Relaxed surfaces of Mn2PO5 (C2/c)

Miller indices refer to the conventional cell with roughly a = 8.0 Å, b = 7.5 Å, c = 7.0 Å, beta = 120.8°. A slab's termination, or an adsorbate's site, needn't be the most stable one. Unless it was free, the lattice is the bulk crystal's, which may come from another functional.

A (001) slab (16 Mn, 40 O and 8 P atoms), relaxed in r2SCAN:
64
Lattice="5.5004 0 0 0.7159 10.9776 0 0 0 26.4218" pbc="T T F"
O 0.234 2.686 7.229
O 5.809 5.694 7.21
O 0.573 8.166 7.2
O 5.453 0.196 7.253
Mn 4.599 4.23 7.446
Mn 1.785 9.619 7.48
P 0.097 1.448 8.097
P 5.944 6.932 8.075
O 2.982 4.209 8.478
O 3.424 9.672 8.478
O 1.391 1.331 8.983
O 4.317 1.581 8.997
O 1.729 6.826 8.968
O 4.665 7.048 8.977
Mn 2.825 0.105 9.751
Mn 2.862 2.805 9.757
Mn 3.068 5.581 9.767
Mn 3.324 8.301 9.767
O 1.873 9.539 10.436
O 1.556 4.086 10.529
O 4.486 4.336 10.475
O 4.808 9.793 10.553
O 2.842 1.453 11.127
O 3.194 6.942 11.113
P 5.753 4.203 11.357
P 0.632 9.675 11.352
O 5.596 2.921 12.177
O 0.401 5.469 12.2
O 5.996 8.409 12.196
O 0.804 10.956 12.169
Mn 4.217 1.415 12.833
Mn 1.467 1.486 12.831
Mn 4.572 6.92 12.837
Mn 1.823 6.96 12.839
O 2.882 2.918 13.49
O 3.146 5.469 13.473
O 3.251 8.416 13.467
O 3.515 10.966 13.492
P 3.037 4.196 14.315
P 3.367 9.685 14.314
O 5.951 6.938 14.531
O 5.593 1.448 14.553
O 4.373 4.088 15.106
O 2.041 9.79 15.119
O 1.803 4.314 15.237
O 4.614 9.564 15.219
Mn 5.497 0.093 15.913
Mn 0.186 2.804 15.913
Mn 5.776 5.576 15.878
Mn 0.623 8.301 15.877
O 4.125 1.333 16.68
O 1.553 1.565 16.685
O 4.481 6.859 16.697
O 1.915 7.022 16.701
O 5.751 4.189 17.191
O 0.643 9.686 17.192
P 2.84 1.447 17.577
P 3.199 6.938 17.596
Mn 1.869 4.248 18.218
Mn 4.534 9.622 18.233
O 2.706 0.202 18.432
O 2.977 2.689 18.436
O 3.099 5.695 18.461
O 3.302 8.175 18.47

A (001) slab (8 Mn, 20 O and 4 P atoms), relaxed in r2SCAN with the first 15 atoms held:
32
Lattice="5.5004 0 0 -0.3579 5.4888 0 0 0 27.3106" pbc="T T F"
O 1.397 2.811 11.079
P 3.814 5.391 11.079
O 4.05 1.207 11.858
O 3.8 4.131 11.987
Mn 2.577 2.731 12.582
Mn -0.179 2.754 12.601
O 1.341 1.358 13.201
O 1.095 4.283 13.33
P 1.329 0.098 14.11
O 3.742 2.673 14.109
O 0.02 0.136 14.888
O 2.585 0.192 15.018
Mn 3.876 1.515 15.637
Mn 3.72 4.255 15.618
O 5.193 2.826 16.232
O 4.55 2.325 6.52
P 4.751 2.779 7.88
O 5.079 4.303 8.178
O 0.649 2.317 8.612
O 3.695 2.408 8.967
Mn 2.125 1.475 9.518
Mn 0.661 3.946 9.648
O 2.635 5.278 10.091
O -0.246 5.395 10.511
O 2.272 2.913 16.316
P 0.964 3.022 17.089
O 4.006 0.374 17.331
O 0.845 4.45 17.638
O 0.999 1.935 18.173
Mn 2.566 0.326 18.632
Mn 5.478 0.279 18.626
O 1.176 0.108 19.899

A (100) slab (24 Mn, 60 O and 12 P atoms), relaxed in r2SCAN:
96
Lattice="7.5214 0 0 0 14.111 0 0 0 24.6433" pbc="T T F"
O 4.243 4.09 7.433
O 3.37 7.613 7.496
O 4.503 11.737 7.64
O 3.548 0.556 7.712
Mn 5.213 13.618 7.673
Mn 2.38 4.267 7.93
O 6.906 0.132 8.505
O 5.593 9.674 8.648
O 5.657 2.455 8.684
O 1.825 6.068 8.717
O 0.666 3.73 8.75
P 4.864 3.761 8.79
P 2.691 7.432 8.778
O 1.948 13.059 8.765
Mn 7.418 1.908 8.876
O 6.787 7.261 8.874
Mn 7.354 9.069 8.922
O 0.632 10.772 8.859
P 4.889 11.001 8.917
P 2.745 0.234 8.962
Mn 0.031 5.571 9.013
Mn 0.181 12.525 9
O 1.735 1.411 9.22
O 1.639 8.501 9.21
O 5.772 4.907 9.299
O 5.941 12.011 9.584
O 3.696 3.658 9.804
O 3.592 7.321 10.038
O 3.798 10.854 9.974
O 3.683 0.146 10.189
Mn 5.533 6.78 10.378
Mn 1.892 10.177 10.462
Mn 1.845 2.916 10.659
Mn 5.653 13.441 10.991
O 7.375 2.403 11.072
O 0.011 6.038 11.136
O 7.344 9.584 11.088
O 0.207 13.296 11.077
O 1.907 4.655 11.886
O 5.533 8.187 12.04
O 1.871 11.742 12.042
O 4.426 5.891 12.107
O 5.584 1.104 12.182
Mn 3.671 7.671 12.199
O 3.015 2.345 12.322
P 6.5 2.345 12.322
Mn 3.717 4.131 12.288
P 0.979 5.837 12.288
O 2.94 9.401 12.322
P 6.482 9.401 12.322
Mn 3.717 0.56 12.355
Mn 3.671 11.131 12.445
P 0.979 12.964 12.356
O 5.584 3.587 12.461
O 4.426 12.911 12.537
O 1.871 7.06 12.601
O 5.533 10.614 12.603
O 1.907 0.036 12.757
O 0.011 12.764 13.507
O 7.375 2.288 13.571
O 0.207 5.505 13.566
O 7.344 9.217 13.555
Mn 5.653 5.361 13.652
Mn 1.845 1.775 13.984
Mn 1.892 8.625 14.181
Mn 5.533 12.022 14.266
O 3.683 4.545 14.455
O 3.592 11.48 14.605
O 3.798 7.948 14.669
O 3.696 1.033 14.839
O 5.941 6.791 15.059
O 5.772 13.895 15.345
O 1.735 3.28 15.423
O 1.639 10.301 15.434
Mn 0.181 6.277 15.644
Mn 0.031 13.231 15.63
P 2.745 4.457 15.681
P 4.889 7.801 15.726
Mn 7.354 9.733 15.722
Mn 7.418 2.783 15.767
O 0.632 8.03 15.784
O 6.787 11.541 15.769
P 4.864 0.93 15.854
O 0.666 0.961 15.893
O 1.948 5.743 15.879
P 2.691 11.37 15.866
O 1.825 12.734 15.926
O 5.657 2.236 15.959
O 5.593 9.128 15.995
O 6.906 4.559 16.138
Mn 2.38 0.424 16.713
O 3.548 4.135 16.932
Mn 5.213 5.184 16.97
O 4.503 7.065 17.003
O 3.37 11.189 17.148
O 4.243 0.601 17.211

A (021) slab (32 Mn, 80 O and 16 P atoms, net moment 2 μB), relaxed in r2SCAN with the first 52 atoms held:
128
Lattice="8.0279 0 0 0.8049 14.266 0 0 0 27.076" pbc="T T F"
O 4.468 1.675 11.601
O 4.871 8.808 11.6
O 0.481 5.057 11.653
O 0.884 12.19 11.652
O 3.513 4.061 11.782
O 3.916 11.194 11.782
P 5.319 0.414 11.911
Mn 2.624 5.756 11.947
P 5.722 7.547 11.911
Mn 3.026 12.889 11.947
Mn 2.416 2.178 11.954
P 7.527 3.938 11.979
Mn 2.819 9.311 11.954
P 7.93 11.071 11.979
O 1.305 0.295 12.103
O 1.708 7.428 12.103
O 4.741 6.427 12.239
O 5.144 13.56 12.239
O 0.352 2.677 12.288
O 0.755 9.81 12.288
O 6.3 0.617 13.06
O 6.702 7.751 13.06
O 6.675 4.221 13.246
O 7.077 11.354 13.246
Mn 0.389 1.177 13.531
Mn 4.611 4.742 13.545
Mn 0.792 8.31 13.531
Mn 5.013 11.875 13.545
O 2.559 5.283 13.839
O 2.961 12.415 13.839
O 2.532 1.751 14.027
O 2.934 8.884 14.027
O 4.495 3.075 14.848
O 0.857 6.825 14.796
O 4.898 10.208 14.848
O 1.259 13.958 14.796
O 7.527 2.078 14.977
O 7.93 9.211 14.977
Mn 6.43 0.195 15.15
Mn 6.638 3.774 15.142
P 1.708 5.564 15.107
Mn 6.833 7.329 15.15
Mn 7.04 10.907 15.142
P 2.11 12.697 15.107
P 3.513 1.955 15.175
P 3.916 9.088 15.175
O 5.722 5.445 15.298
O 6.124 12.578 15.298
O 0.727 4.444 15.434
O 1.13 11.577 15.435
O 4.366 0.695 15.484
O 4.769 7.828 15.484
O 1.69 1.876 7.301
Mn 1.118 6.781 7.441
O 1.819 8.669 7.463
O 2.815 5.748 7.623
O 3.234 12.552 7.569
Mn 3.473 1.882 8.041
O 7.323 6.351 8.114
O 8.602 10.702 8.348
O 0.222 3.585 8.396
O 7.539 13.081 8.541
O 4.904 14.232 8.497
P 0.91 2.248 8.574
O 4.637 7.181 8.627
Mn 6.456 7.893 8.73
P 1.354 9.421 8.707
P 3.986 12.968 8.748
Mn 5.977 0.5 8.766
Mn 6.633 4.581 8.799
P 3.679 6.019 8.842
Mn 6.891 11.361 8.763
O 7.893 1.139 8.917
O 5.223 2.268 8.879
O 5.874 9.662 8.87
O 4.554 4.75 9.182
O 8.275 8.443 9.327
O 5.07 11.941 9.291
O 2.014 2.282 9.694
O 2.43 9.636 9.769
O 2.694 6.231 10.042
O 3.07 13.259 9.996
Mn 0.946 13.614 10.063
Mn 4.568 3.228 10.408
Mn 4.875 10.343 10.355
Mn 0.528 6.841 10.569
O 6.182 0.1 10.699
O 6.525 7.144 10.67
O 6.556 3.765 10.816
O 6.946 10.876 10.846
O 2.708 5.726 16.235
O 3.024 13.013 16.267
O 2.686 2.253 16.433
O 3.058 9.392 16.391
Mn 0.673 2.626 16.58
Mn 5.03 13.351 16.581
Mn 4.778 6.327 16.736
Mn 1.047 9.98 16.864
O 6.662 3.438 17.074
O 6.956 10.506 17.136
O 7.272 7.083 17.211
O 4.766 11.648 17.433
O 7.66 14.106 17.378
O 4.672 4.74 17.897
O 1.262 8.361 18.103
O 0.752 1.333 18.205
O 3.772 7.082 18.163
P 5.846 10.757 18.205
P 5.667 3.565 18.281
Mn 2.82 5.378 18.347
Mn 3.152 12.318 18.302
O 4.38 13.971 18.336
Mn 2.907 1.766 18.445
Mn 3.213 8.919 18.366
P 7.877 0.102 18.523
O 4.871 2.307 18.508
P 8.165 7.302 18.457
O 1.04 5.959 18.644
O 5.081 9.505 18.597
O 2.495 10.628 18.554
O 1.57 13.153 18.779
O 2.202 3.711 18.883
O 6.343 11.635 19.334
Mn 6.187 13.688 19.289
Mn 0.379 4.158 19.381
O 6.496 3.97 19.488
O 7.463 7.541 19.724
O 7.051 0.329 19.793

A (10-1) slab (32 Mn, 80 O and 16 P atoms), relaxed in r2SCAN:
128
Lattice="7.5214 0 0 0 14.9989 0 0 0 27.2626" pbc="T T F"
O 1.505 7.496 7.25
O 1.505 14.996 7.25
O 2.484 3.519 7.398
O 2.484 11.019 7.398
Mn 0.609 3.33 7.783
Mn 0.609 10.83 7.783
P 0.868 0.22 8.548
O 7.441 1.523 8.465
O 3.706 5.412 8.518
P 0.868 7.719 8.548
O 7.441 9.022 8.464
O 3.706 12.912 8.518
P 3.032 4.089 8.708
P 3.032 11.589 8.708
Mn 5.392 6.324 8.842
Mn 5.391 13.824 8.843
O 4.761 0.712 8.859
O 6.616 3.999 8.865
O 4.761 8.211 8.86
O 6.616 11.498 8.865
Mn 5.758 2.288 8.989
O 7.414 6.596 9.043
Mn 5.758 9.787 8.989
O 7.414 14.096 9.042
O 4.006 3.065 9.38
O 4.006 10.564 9.379
O 1.806 4.143 9.695
O 1.806 11.643 9.695
O 1.838 0.49 9.75
O 1.839 7.989 9.75
Mn 3.682 1.204 10.315
Mn 7.46 4.975 10.325
Mn 3.682 8.703 10.315
Mn 7.46 12.475 10.325
O 5.598 5.512 10.829
O 5.598 13.012 10.829
O 5.596 1.701 11.002
O 5.596 9.201 11.002
O 3.685 6.848 11.521
O 3.685 14.347 11.521
O 7.415 3.249 11.645
O 7.415 10.749 11.645
O 0.875 5.815 11.73
O 0.875 13.314 11.73
Mn 1.798 0.042 11.816
Mn 1.798 7.542 11.816
O 2.695 1.763 11.855
Mn 1.873 3.808 11.903
O 2.695 9.262 11.855
Mn 1.873 11.308 11.903
P 4.62 5.713 12.005
P 4.62 13.212 12.005
P 6.588 2.04 12.124
P 6.588 9.54 12.124
O 3.781 4.455 12.302
O 3.781 11.954 12.302
O 0.012 0.847 12.39
O 0.012 8.347 12.39
O 5.437 6.057 13.255
O 5.437 13.556 13.255
O 5.776 2.325 13.391
O 5.776 9.824 13.391
Mn 3.683 2.702 13.637
Mn 7.444 6.591 13.626
Mn 3.683 10.201 13.637
Mn 7.444 14.091 13.626
O 2.015 6.969 13.871
O 2.015 14.468 13.872
O 1.677 3.237 14.007
O 1.677 10.736 14.007
O 3.773 0.947 14.872
O 3.773 8.446 14.873
O 0.02 4.839 14.96
O 0.02 12.338 14.96
P 2.827 7.253 15.138
P 2.827 14.753 15.138
P 0.86 3.58 15.258
P 0.86 11.08 15.258
O 6.456 0.031 15.408
Mn 5.559 1.752 15.446
Mn 5.634 5.485 15.36
O 6.456 7.531 15.408
Mn 5.559 9.251 15.447
Mn 5.634 12.985 15.359
O 4.635 3.478 15.532
O 4.635 10.978 15.532
O 3.654 6.044 15.618
O 3.654 13.544 15.618
O 7.446 2.445 15.741
O 7.446 9.945 15.741
O 1.836 0.093 16.26
O 1.835 7.592 16.26
O 1.837 3.781 16.434
O 1.837 11.281 16.434
Mn 7.443 0.59 16.948
Mn 3.699 4.318 16.938
Mn 7.443 8.09 16.948
Mn 3.699 11.817 16.938
O 5.599 1.304 17.512
O 5.599 8.804 17.513
O 5.567 5.15 17.567
O 5.567 12.65 17.567
O 0.246 6.228 17.883
O 0.246 13.727 17.883
O 3.653 2.697 18.22
O 3.653 10.197 18.22
Mn 1.997 7.006 18.274
Mn 1.997 14.505 18.274
O 1 1.082 18.403
Mn 1.631 2.969 18.42
O 2.855 5.295 18.398
O 1 8.582 18.403
Mn 1.631 10.469 18.42
O 2.855 12.794 18.398
P 6.792 5.204 18.555
P 6.792 12.703 18.555
P 4.628 1.574 18.715
O 7.467 3.881 18.745
P 4.628 9.074 18.715
O 7.467 11.381 18.745
O 3.68 0.271 18.798
O 3.68 7.77 18.798
Mn 4.37 5.963 19.48
Mn 4.37 13.463 19.48
O 6.244 5.773 19.865
O 6.244 13.273 19.864
O 5.266 1.797 20.013
O 5.266 9.296 20.013
